Relaxed structures from a DFT study of an O vacancy near the interface of amorphous Al2O3 on amorphous InGa3Zn2O8

They can include metastable forms and reference structures, such as a clean host or a free molecule. Learned potentials proposed many of the starting structures, and made any amorphous part.

A reaction's end (Al52Ga30H2In10O157Zn20, charge +2), relaxed in r2SCAN:
271
Lattice="11 0 0 0 11 0 0 0 25.3497" pbc="T T T"
Ga 8.547 4.238 0.183
O 7.904 9.385 0.261
O 0.056 9.799 0.284
In 2.621 3.934 0.434
Zn 7.39 0.303 0.727
Zn 3.527 0.642 0.696
O 5.694 7.238 0.735
Ga 3.594 7.453 0.899
Ga 5.578 5.264 0.966
O 9.176 5.815 0.999
O 1.588 7.866 0.957
O 3.722 5.564 1.095
O 5.713 3.219 1.191
Ga 9.47 9.306 1.197
In 0.303 6.231 1.433
O 9.113 3.105 1.499
O 2.905 2.245 1.649
Zn 0.044 2.844 1.578
O 0.255 0.921 1.712
O 3.176 10.082 1.713
Zn 1.318 9.751 1.951
O 6.14 0.348 2.214
O 8.86 10.73 2.24
O 0.911 4.384 2.342
O 9.955 7.906 2.313
Ga 6.026 2.13 2.602
O 3.984 7.859 2.72
O 6.054 5.551 2.784
Zn 8.399 6.489 2.755
O 7.319 8.08 3.117
Ga 10.243 0.459 3.258
Zn 8.79 3.683 3.28
Ga 5.68 7.337 3.322
Ga 3.819 9.839 3.416
Ga 2.849 2.023 3.467
O 0.95 6.716 3.64
O 0.337 9.9 3.644
In 7.221 10.102 3.592
O 7.359 2.454 3.816
O 4.653 2.579 3.85
Zn 4.828 4.624 3.914
Ga 10.748 8.103 4.004
O 2.876 0.34 4.103
Ga 1.327 4.748 4.099
Zn 2.827 7.118 4.22
O 10.012 2.003 4.27
O 8.738 5.291 4.26
O 5.365 9.729 4.399
O 1.807 2.928 4.633
O 3.121 5.235 4.622
O 8.736 10.765 4.928
O 2.897 8.883 4.98
O 5.133 7.21 5.126
Ga 8.283 1.594 5.202
Zn 1.635 10.395 5.168
Ga 5.422 2.457 5.584
O 5.916 4.247 5.602
O 10.069 8.008 5.654
O 0.54 4.737 5.808
O 6.596 1.108 5.979
Zn 10.656 2.974 5.95
Ga 4.549 8.826 5.97
In 7.806 5.03 6.192
Zn 4.797 5.865 6.405
O 8.704 2.897 6.499
In 2.417 3.853 6.602
Zn 10.768 6.341 6.663
In 9.173 9.631 6.713
O 0.564 10.305 6.702
O 4.018 2.433 6.761
O 4.494 10.443 6.961
O 7.123 9.207 7.166
Ga 6.274 10.818 7.329
O 0.921 2.481 7.469
O 9.21 5.698 7.477
O 1.382 7.063 7.456
O 6.324 6.026 7.617
O 3.65 5.097 7.737
Zn 1.466 0.597 7.828
O 4.221 8.051 7.767
Ga 0.876 8.745 7.788
O 8.924 0.301 8.082
Ga 4.448 1.933 8.477
In 8.046 2.235 8.508
O 10.132 8.833 8.463
O 6.141 1.182 8.631
Zn 2.919 6.713 8.722
In 6.206 7.843 8.748
Ga 3.857 9.804 8.673
O 3.156 0.75 8.909
Ga 5.468 4.849 8.947
O 2.03 9.557 8.91
O 7.135 4.021 9.088
Ga 0.375 2.765 9.27
Zn 8.778 5.158 9.27
O 9.647 3.239 9.535
O 5.512 9.727 9.576
O 0.28 0.892 9.732
O 4.523 3.314 9.67
O 1.654 3.983 9.795
Ga 9.61 10.96 9.804
O 4.865 6.325 9.938
O 7.802 7.297 9.947
Ga 9.518 7.921 9.932
O 10.107 6.248 10.344
Zn 1.946 0.077 10.41
Zn 6.304 0.241 10.552
O 8.202 1.016 10.552
O 2.157 6.961 10.616
Ga 3.102 3.364 10.831
O 9.806 9.493 10.984
In 0.796 5.438 11.158
O 3.047 9.819 11.316
O 2.463 1.782 11.535
In 9.137 2.598 11.667
Zn 7.845 6.314 11.735
Ga 4.435 6.389 11.75
Ga 2.225 8.323 11.903
O 5.329 1.036 12.033
O 0.006 3.54 11.955
O 3.531 4.702 12.035
O 8.227 4.472 12.141
O 6.085 6.915 12.387
Zn 3.708 0.165 12.551
O 10.3 1.095 12.818
Ga 1.085 1.566 12.809
Ga 9.865 9.113 12.842
O 8.511 7.847 12.942
O 3.505 7.482 12.982
O 0.65 8.343 12.981
O 0.652 5.652 13.27
Ga 6.186 1.875 13.392
O 1.978 0.07 13.488
Ga 6.747 8.245 13.524
O 8.033 2.125 13.614
O 5.989 3.687 13.649
Al 0.074 4.065 13.677
Zn 4.111 4.148 13.761
Al 7.829 4.093 13.826
O 6.562 10.038 13.761
O 1.296 2.86 14.065
Al 0.73 7.068 14.26
O 9.726 10.033 14.426
Ga 9.455 0.952 14.581
O 9.563 4.045 14.582
O 7.513 5.602 14.788
Al 3.761 7.503 14.823
O 4.22 5.705 15.014
O 5.517 1.362 15.098
O 5.791 7.61 15.08
O 3.393 9.314 15.075
Al 2.022 10.476 15.126
O 2.107 6.798 15.269
O 10.358 7.287 15.304
Al 6.487 10.847 15.297
O 3.305 3.431 15.494
Al 5.893 5.778 15.614
Al 8.808 6.488 15.706
Al 1.474 2.513 15.835
O 8.08 0.375 15.895
O 10.565 1.907 15.892
Al 2.564 5.129 15.871
Al 9.975 8.994 15.926
O 2.316 0.956 16.028
O 0.706 9.648 16.03
O 0.863 4.284 16.112
O 8.297 8.209 16.072
Al 4.812 2.699 16.154
Al 9.9 3.598 16.384
O 5.86 4.115 16.471
O 5.776 9.811 16.516
Al 6.622 8.204 16.704
Al 4.102 9.377 16.716
O 8.179 2.888 16.918
O 9.065 5.204 16.933
O 4.103 7.662 16.987
O 6.738 6.359 17.173
Al 7.393 4.425 17.342
Al 8.054 1.235 17.447
O 2.701 5.31 17.614
O 2.95 10.199 17.647
O 4.373 1.948 17.652
O 1.62 2.529 17.796
Al 1.195 9.615 17.762
Al 2.75 1.025 17.903
Al 2.949 6.982 18.128
O 10.263 9.103 18.105
O 10.385 3.471 18.234
Al 1.27 4.337 18.248
O 6.614 0.651 18.305
O 1.485 7.957 18.259
O 6.932 8.528 18.433
O 9.433 0.821 18.48
Al 0.003 1.808 18.54
O 0.962 0.196 18.586
O 0.226 5.725 18.67
Al 7.347 6.829 18.904
Al 9.563 5.045 18.99
Al 10.839 7.438 18.984
O 7.61 4.752 19.082
O 9.083 6.857 19.127
Al 5.201 1.568 19.195
Al 6.448 10.078 19.268
Al 9.523 10.244 19.316
O 4.819 9.35 19.611
O 3.466 0.942 19.671
O 3.591 6.782 19.742
O 2.016 4.21 20.034
O 6.053 2.891 20.142
O 6.08 6.432 20.088
O 8.002 10.068 20.181
O 0.551 1.894 20.262
Al 1.06 0.15 20.456
Al 6.251 4.686 20.501
O 5.764 0.437 20.601
Al 4.982 7.811 20.559
O 2.181 9.751 20.619
O 9.85 4.708 20.75
O 0.25 7.52 20.723
Al 3.873 10.465 20.652
Al 3.054 5.469 20.771
O 10.502 10.329 20.753
Al 1.449 3.011 21.219
O 4.475 4.585 21.396
Al 6.636 1.768 21.468
Al 1.821 8.135 21.53
Al 0.187 5.797 21.553
O 6.279 8.526 21.67
O 3.689 8.207 21.829
Al 7.59 9.611 21.828
O 1.935 6.257 21.879
O 8.325 2.295 21.974
O 7.285 4.85 22.043
Al 8.912 4.053 22.104
O 1.047 0.411 22.274
O 2.777 2.381 22.315
O 0.604 4.002 22.382
Al 10.679 10.198 22.549
O 3.982 10.887 22.499
O 9.117 9.122 22.649
Al 4.221 3.36 22.65
O 7.149 0.13 22.791
O 5.705 2.406 22.855
O 10.063 6.115 22.882
Al 2.526 0.733 23.058
O 0.875 8.855 23.097
Al 9.203 7.5 23.219
Al 4.494 8.02 23.347
Al 6.652 5.757 23.432
Al 8.469 1.321 23.484
O 5.108 6.424 23.477
Al 5.448 10.879 23.521
O 9.972 0.445 23.862
O 9.376 3.764 23.899
Al 0.166 3.909 24.044
O 7.681 7.126 23.977
O 5.623 9.228 24.123
O 4.162 3.542 24.409
O 3.247 8.28 24.588
O 2.015 0.041 24.673
Al 1.606 8.986 24.73
Al 5.764 2.588 24.788
O 5.049 0.892 24.908
O 7.514 1.824 24.88
O 6.802 4.661 24.88
H 10.13 7.718 24.901
O 0.67 2.452 24.956
O 0.966 5.071 25.093
Al 6.721 8.217 25.056
Al 0.311 0.67 25.194
H 9.659 7.16 25.197

A reaction's end (Al52Ga30H2In10O157Zn20, charge +2), relaxed in HSE06:
271
Lattice="11 0 0 0 11 0 0 0 25.3497" pbc="T T T"
Ga 8.451 4.069 0.187
O 7.793 9.454 0.207
O 0.278 9.909 0.189
In 2.575 3.899 0.355
Zn 7.191 0.318 0.568
Zn 3.627 0.713 0.639
O 5.673 7.225 0.717
Ga 9.544 9.346 0.814
Ga 5.556 5.281 0.92
Ga 3.479 7.353 0.925
O 1.456 7.697 0.977
O 3.71 5.492 1.071
O 9.038 5.646 1.141
O 5.779 3.224 1.177
In 0.099 6.168 1.423
Zn 10.975 2.877 1.516
O 9.037 2.978 1.536
O 2.946 2.297 1.644
O 3.241 10.106 1.638
O 0.31 0.96 1.671
Zn 1.378 10.181 1.876
O 8.941 10.65 2.115
O 6.179 0.38 2.22
O 9.799 8.062 2.3
O 0.759 4.385 2.384
Ga 6.061 2.156 2.606
H 8.82 7.998 2.564
O 3.93 7.814 2.687
O 6.018 5.6 2.773
Zn 8.026 6.006 2.8
O 7.421 7.968 3.095
Ga 10.22 0.45 3.167
Ga 5.659 7.452 3.347
Ga 3.827 9.816 3.346
Ga 2.882 2.043 3.447
Zn 8.893 3.502 3.361
In 7.297 10.062 3.429
O 0.846 6.743 3.617
O 0.377 9.95 3.599
O 4.669 2.606 3.837
O 7.325 2.423 3.895
Zn 4.802 4.66 3.931
O 2.927 0.335 4.04
Ga 10.765 8.191 3.967
Ga 1.284 4.727 4.088
Zn 2.728 7.122 4.148
O 5.434 9.502 4.191
O 9.987 1.923 4.285
O 8.706 5.117 4.35
O 1.824 2.917 4.621
O 3.064 5.258 4.566
O 2.928 8.877 4.925
O 8.668 10.694 4.9
O 5.152 7.151 5.136
Zn 1.677 10.399 5.132
Ga 8.249 1.504 5.236
Ga 5.431 2.443 5.565
O 5.885 4.239 5.617
O 10.054 8.041 5.604
O 0.514 4.708 5.79
Ga 4.549 8.752 5.936
O 6.559 1.069 6.008
Zn 10.608 2.97 5.991
In 7.772 4.944 6.248
O 8.684 2.814 6.529
Zn 4.772 5.84 6.45
In 2.397 3.828 6.568
Zn 10.73 6.346 6.599
O 4.018 2.425 6.741
In 9.114 9.582 6.701
O 0.619 10.306 6.678
O 4.5 10.376 6.882
O 7.098 9.168 7.185
O 1.328 7.078 7.427
Ga 6.25 10.778 7.356
O 0.913 2.494 7.483
O 9.2 5.664 7.46
O 3.562 5.084 7.718
O 6.299 5.979 7.657
O 4.208 8.008 7.748
Zn 1.444 0.61 7.82
Ga 0.862 8.761 7.775
O 8.903 0.257 8.08
O 10.115 8.827 8.441
Ga 4.435 1.929 8.455
In 8.044 2.188 8.541
O 6.12 1.165 8.637
Ga 3.839 9.769 8.607
Zn 2.845 6.687 8.697
In 6.18 7.812 8.762
O 3.162 0.712 8.855
O 2.037 9.508 8.924
Ga 5.497 4.826 9.005
O 7.152 3.984 9.093
Ga 0.382 2.753 9.291
Zn 8.812 5.121 9.261
O 9.652 3.206 9.545
O 5.49 9.726 9.517
O 0.29 0.87 9.705
O 4.499 3.305 9.651
O 1.638 3.975 9.839
Ga 9.618 10.944 9.795
O 7.788 7.306 9.949
Ga 9.502 7.918 9.914
O 4.881 6.3 9.965
O 10.093 6.25 10.34
Zn 1.983 0.068 10.394
Zn 6.279 0.235 10.548
O 8.215 1.006 10.549
O 2.139 6.931 10.625
Ga 3.099 3.366 10.847
O 9.807 9.48 10.974
In 0.761 5.437 11.173
O 3.029 9.805 11.35
O 2.451 1.775 11.529
In 9.139 2.591 11.687
Zn 7.844 6.323 11.753
Ga 4.45 6.378 11.773
Ga 2.225 8.294 11.908
O 10.986 3.553 11.969
O 3.581 4.679 12.048
O 5.34 1.017 12.058
O 8.223 4.466 12.153
O 6.087 6.935 12.403
Zn 3.724 0.122 12.583
O 10.324 1.115 12.837
Ga 1.112 1.562 12.843
Ga 9.873 9.102 12.837
O 8.507 7.861 12.945
O 3.504 7.465 12.993
O 0.648 8.325 12.98
O 0.643 5.645 13.277
Ga 6.202 1.863 13.41
O 2.001 0.083 13.53
Ga 6.754 8.254 13.547
O 8.047 2.114 13.612
O 6.011 3.671 13.676
Al 0.066 4.059 13.688
Al 7.838 4.095 13.841
Zn 4.143 4.158 13.787
O 6.567 10.045 13.788
O 1.303 2.875 14.082
Al 0.731 7.058 14.265
O 9.737 10.038 14.413
Ga 9.467 0.961 14.591
O 9.564 4.04 14.601
O 7.523 5.609 14.8
Al 3.763 7.502 14.845
O 4.239 5.715 15.036
O 5.535 1.368 15.115
O 5.81 7.618 15.1
O 3.399 9.314 15.085
Al 2.035 10.483 15.167
O 2.111 6.785 15.266
O 10.356 7.291 15.301
Al 6.502 10.854 15.322
O 3.322 3.443 15.509
Al 5.911 5.793 15.64
Al 8.807 6.497 15.732
O 8.099 0.384 15.906
O 10.57 1.922 15.902
Al 1.468 2.524 15.857
Al 2.58 5.131 15.89
Al 9.986 9 15.902
O 2.313 0.975 16.048
O 0.701 9.66 16.046
O 0.874 4.289 16.144
O 8.316 8.225 16.087
Al 4.83 2.712 16.168
Al 9.903 3.602 16.41
O 5.879 4.129 16.494
O 5.782 9.815 16.526
Al 6.642 8.222 16.724
Al 4.111 9.378 16.727
O 8.191 2.89 16.945
O 9.074 5.206 16.941
O 4.101 7.663 16.982
O 6.766 6.378 17.183
Al 7.415 4.431 17.361
Al 8.076 1.234 17.466
O 2.706 5.329 17.626
O 2.941 10.205 17.629
O 4.386 1.946 17.652
O 1.622 2.539 17.816
Al 1.188 9.625 17.782
Al 2.757 1.032 17.912
Al 2.955 6.999 18.136
O 10.291 9.117 18.143
Al 1.265 4.36 18.243
O 6.639 0.643 18.319
O 10.389 3.487 18.273
O 1.492 7.966 18.263
O 9.458 0.834 18.495
O 6.946 8.544 18.45
O 0.978 0.212 18.61
Al 0.021 1.825 18.57
O 0.221 5.74 18.672
Al 7.361 6.85 18.918
Al 9.57 5.076 19.032
Al 10.85 7.451 18.997
O 7.628 4.764 19.097
O 9.093 6.876 19.127
Al 5.218 1.556 19.185
Al 6.48 10.08 19.328
Al 9.559 10.263 19.338
O 4.833 9.367 19.615
O 3.494 0.932 19.662
O 3.598 6.824 19.75
O 2.018 4.25 20.013
O 6.051 2.905 20.119
O 6.08 6.442 20.076
O 8.05 10.077 20.204
O 0.564 1.91 20.293
Al 1.078 0.164 20.48
Al 6.235 4.702 20.486
O 5.8 0.449 20.605
Al 5.013 7.837 20.576
O 2.194 9.757 20.611
O 0.273 7.527 20.729
Al 3.88 10.464 20.653
O 9.821 4.809 20.829
Al 3.059 5.497 20.754
O 10.526 10.345 20.779
Al 1.446 3.077 21.203
Al 6.638 1.794 21.437
O 4.482 4.613 21.37
Al 1.85 8.149 21.511
Al 0.198 5.868 21.624
O 6.336 8.554 21.618
O 3.715 8.245 21.843
Al 7.689 9.556 21.849
O 8.331 2.276 21.94
O 1.976 6.293 21.884
O 7.257 4.845 22.023
Al 8.851 4.025 22.079
O 2.798 2.443 22.224
O 1.093 0.386 22.297
O 0.63 4.07 22.373
O 4.009 10.942 22.477
Al 4.241 3.383 22.614
Al 10.721 10.173 22.564
O 9.188 9.084 22.704
O 7.198 0.084 22.819
O 5.72 2.427 22.824
Al 2.577 0.838 23.007
O 10.29 6.206 23.105
O 0.907 8.824 23.086
Al 8.486 1.296 23.446
Al 6.684 5.783 23.412
Al 4.403 7.971 23.398
O 5.125 6.424 23.464
Al 5.479 10.834 23.468
Al 9.364 7.551 23.555
O 10.006 0.464 23.848
O 9.313 3.883 23.857
Al 0.081 4.165 24.002
O 7.706 7.124 23.993
O 5.534 9.188 24.1
O 4.151 3.484 24.382
O 3.137 8.17 24.624
O 2.159 0.567 24.675
Al 5.812 2.635 24.738
O 7.589 1.938 24.823
O 6.749 4.637 24.836
Al 1.415 8.61 24.766
O 5.254 0.855 24.912
O 0.518 2.647 24.944
Al 6.68 8.2 25.013
Al 0.416 0.831 25.072
O 0.993 5.152 25.123
H 9.948 7.958 25.096

A reaction's end (Al52Ga30H2In10O157Zn20, charge +2), relaxed in HSE06:
271
Lattice="11 0 0 0 11 0 0 0 25.3497" pbc="T T T"
Ga 8.574 4.284 0.171
O 7.913 9.376 0.256
O 0.061 9.797 0.279
In 2.656 3.942 0.406
Zn 7.377 0.276 0.713
Zn 3.505 0.647 0.685
O 5.705 7.248 0.7
Ga 5.597 5.275 0.945
Ga 3.629 7.458 0.862
O 1.602 7.854 0.918
O 9.207 5.845 0.99
O 3.744 5.57 1.051
O 5.73 3.213 1.173
Ga 9.475 9.304 1.193
In 0.318 6.234 1.42
Zn 0.058 2.865 1.528
O 9.127 3.144 1.479
O 2.902 2.268 1.636
O 0.249 0.937 1.681
O 3.17 10.096 1.719
Zn 1.32 9.726 1.93
O 6.161 0.353 2.218
O 8.871 10.719 2.245
O 0.894 4.404 2.346
O 9.972 7.919 2.311
Ga 6.045 2.134 2.591
O 4.006 7.869 2.683
O 6.05 5.565 2.76
Zn 8.419 6.501 2.754
O 7.323 8.086 3.105
Ga 10.262 0.475 3.221
Zn 8.798 3.67 3.274
Ga 5.687 7.346 3.309
Ga 3.832 9.858 3.409
Ga 2.868 2.037 3.456
O 0.957 6.739 3.629
O 0.346 9.917 3.63
In 7.233 10.098 3.584
O 7.37 2.445 3.811
O 4.671 2.588 3.834
Zn 4.842 4.634 3.906
Ga 10.759 8.122 3.999
O 2.896 0.359 4.097
Ga 1.341 4.761 4.089
Zn 2.842 7.128 4.167
O 10.015 1.98 4.275
O 8.717 5.284 4.251
O 5.378 9.721 4.381
O 1.834 2.946 4.622
O 3.13 5.251 4.593
O 2.915 8.889 4.947
O 8.7 10.752 4.952
O 5.136 7.207 5.107
Zn 1.649 10.39 5.149
Ga 8.285 1.582 5.201
Ga 5.422 2.465 5.574
O 5.92 4.251 5.593
O 10.078 8.033 5.646
O 0.552 4.742 5.79
Ga 4.555 8.82 5.948
O 6.592 1.126 5.986
Zn 10.645 2.994 5.957
In 7.801 5.02 6.175
Zn 4.797 5.877 6.41
O 8.701 2.886 6.496
In 2.418 3.85 6.583
Zn 10.769 6.351 6.648
In 9.161 9.627 6.721
O 0.609 10.309 6.709
O 4.026 2.442 6.755
O 4.503 10.43 6.946
O 7.127 9.214 7.188
Ga 6.273 10.822 7.315
O 9.206 5.681 7.444
O 0.923 2.508 7.476
O 1.359 7.078 7.479
O 6.321 6.017 7.622
O 3.628 5.096 7.716
O 4.232 8.041 7.742
Zn 1.458 0.624 7.828
Ga 0.88 8.764 7.806
O 8.93 0.302 8.088
Ga 4.449 1.928 8.466
In 8.048 2.227 8.511
O 10.128 8.841 8.462
O 6.139 1.172 8.63
Ga 3.864 9.791 8.646
Zn 2.904 6.705 8.716
In 6.198 7.837 8.747
O 3.159 0.739 8.886
Ga 5.47 4.845 8.95
O 2.056 9.525 8.938
O 7.13 4.006 9.073
Zn 8.782 5.151 9.24
Ga 0.373 2.766 9.28
O 9.645 3.228 9.534
O 5.496 9.713 9.575
O 0.29 0.889 9.719
O 4.502 3.312 9.651
O 1.64 3.978 9.83
Ga 9.616 10.967 9.808
O 4.863 6.315 9.937
O 7.795 7.288 9.937
Ga 9.503 7.924 9.923
O 10.101 6.254 10.33
Zn 1.976 0.074 10.404
Zn 6.297 0.236 10.551
O 8.212 1.02 10.555
O 2.162 6.931 10.643
Ga 3.099 3.36 10.839
O 9.792 9.489 10.982
In 0.766 5.438 11.163
O 3.023 9.808 11.359
O 2.457 1.777 11.543
In 9.134 2.597 11.676
Zn 7.828 6.31 11.742
Ga 4.425 6.379 11.749
Ga 2.223 8.3 11.92
O 10.983 3.55 11.958
O 3.571 4.678 12.04
O 5.342 1.016 12.058
O 8.215 4.46 12.153
O 6.07 6.92 12.388
Zn 3.721 0.132 12.579
O 10.314 1.11 12.831
Ga 1.102 1.552 12.836
Ga 9.86 9.091 12.837
O 8.494 7.847 12.94
O 3.5 7.46 12.998
O 0.639 8.32 12.984
O 0.645 5.638 13.27
Ga 6.198 1.855 13.415
O 1.992 0.073 13.527
Ga 6.735 8.236 13.533
O 8.042 2.109 13.617
O 6.004 3.662 13.682
Al 0.064 4.053 13.676
Zn 4.133 4.146 13.774
Al 7.832 4.08 13.838
O 6.549 10.023 13.788
O 1.294 2.864 14.076
Al 0.726 7.047 14.262
O 9.726 10.025 14.413
Ga 9.457 0.948 14.58
O 9.563 4.038 14.593
O 7.516 5.587 14.803
Al 3.753 7.483 14.842
O 4.223 5.694 15.034
O 5.524 1.349 15.116
O 5.798 7.594 15.094
O 3.39 9.295 15.088
Al 2.026 10.465 15.158
O 2.1 6.77 15.271
O 10.348 7.274 15.296
Al 6.487 10.833 15.32
O 3.311 3.42 15.501
Al 5.896 5.766 15.628
Al 8.803 6.476 15.723
Al 1.467 2.506 15.846
O 8.085 0.366 15.898
O 10.563 1.901 15.893
Al 2.567 5.109 15.883
Al 9.975 8.982 15.898
O 2.309 0.953 16.045
O 0.695 9.636 16.039
O 0.866 4.271 16.135
O 8.306 8.201 16.083
Al 4.815 2.69 16.166
Al 9.904 3.586 16.391
O 5.863 4.105 16.488
O 5.773 9.792 16.532
Al 6.628 8.19 16.71
Al 4.1 9.355 16.727
O 8.185 2.879 16.926
O 9.072 5.192 16.942
O 4.092 7.64 16.983
O 6.752 6.347 17.175
Al 7.401 4.413 17.346
Al 8.062 1.225 17.448
O 2.696 5.297 17.621
O 2.935 10.184 17.634
O 4.373 1.934 17.66
O 1.618 2.517 17.806
Al 1.181 9.599 17.772
Al 2.748 1.012 17.907
Al 2.942 6.966 18.129
O 10.275 9.09 18.132
O 10.388 3.463 18.241
Al 1.264 4.326 18.246
O 6.621 0.64 18.302
O 1.484 7.943 18.266
O 6.926 8.505 18.439
O 9.44 0.814 18.478
Al 0.009 1.8 18.544
O 0.963 0.187 18.59
O 0.228 5.713 18.687
Al 7.351 6.81 18.907
Al 9.565 5.036 18.994
Al 10.838 7.428 18.992
O 7.61 4.742 19.084
O 9.085 6.841 19.128
Al 5.205 1.548 19.195
Al 6.45 10.065 19.263
Al 9.533 10.24 19.318
O 4.817 9.341 19.593
O 3.472 0.918 19.668
O 3.604 6.766 19.734
O 2.024 4.2 20.032
O 6.055 2.876 20.144
O 6.088 6.418 20.094
O 8.007 10.054 20.167
O 0.56 1.886 20.263
Al 1.06 0.144 20.455
Al 6.253 4.672 20.502
Al 4.986 7.802 20.541
O 5.776 0.422 20.593
O 2.172 9.741 20.615
Al 3.866 10.438 20.645
O 0.244 7.513 20.728
O 9.848 4.698 20.753
Al 3.061 5.459 20.765
O 10.5 10.334 20.756
Al 1.458 3.005 21.213
O 4.478 4.569 21.395
Al 6.648 1.751 21.458
Al 0.193 5.784 21.543
Al 1.817 8.127 21.523
O 6.269 8.535 21.653
O 3.689 8.212 21.806
Al 7.587 9.609 21.813
O 1.94 6.255 21.861
O 8.326 2.296 21.975
O 7.282 4.839 22.046
Al 8.911 4.052 22.106
O 1.048 0.404 22.269
O 2.779 2.37 22.313
O 0.618 4.002 22.37
Al 10.68 10.194 22.543
O 3.982 10.88 22.485
Al 4.234 3.334 22.635
O 9.117 9.118 22.629
O 7.16 0.13 22.767
O 5.701 2.361 22.846
O 10.073 6.109 22.873
Al 2.527 0.72 23.045
O 0.872 8.849 23.091
Al 9.217 7.497 23.186
Al 4.518 8.049 23.315
Al 6.657 5.766 23.422
Al 8.469 1.313 23.474
O 5.125 6.452 23.454
Al 5.454 10.903 23.495
O 9.97 0.434 23.85
O 9.386 3.771 23.893
O 7.696 7.135 23.946
Al 0.176 3.897 24.027
O 5.646 9.251 24.098
O 4.186 3.535 24.388
O 3.27 8.303 24.567
O 2.015 0.03 24.657
Al 1.621 8.988 24.712
Al 5.766 2.562 24.784
O 5.035 0.883 24.9
O 7.506 1.796 24.865
O 0.671 2.435 24.923
O 6.826 4.694 24.882
H 10.164 7.759 24.86
Al 6.733 8.221 25.022
O 0.981 5.036 25.097
H 9.692 7.205 25.148
Al 0.31 0.662 25.175
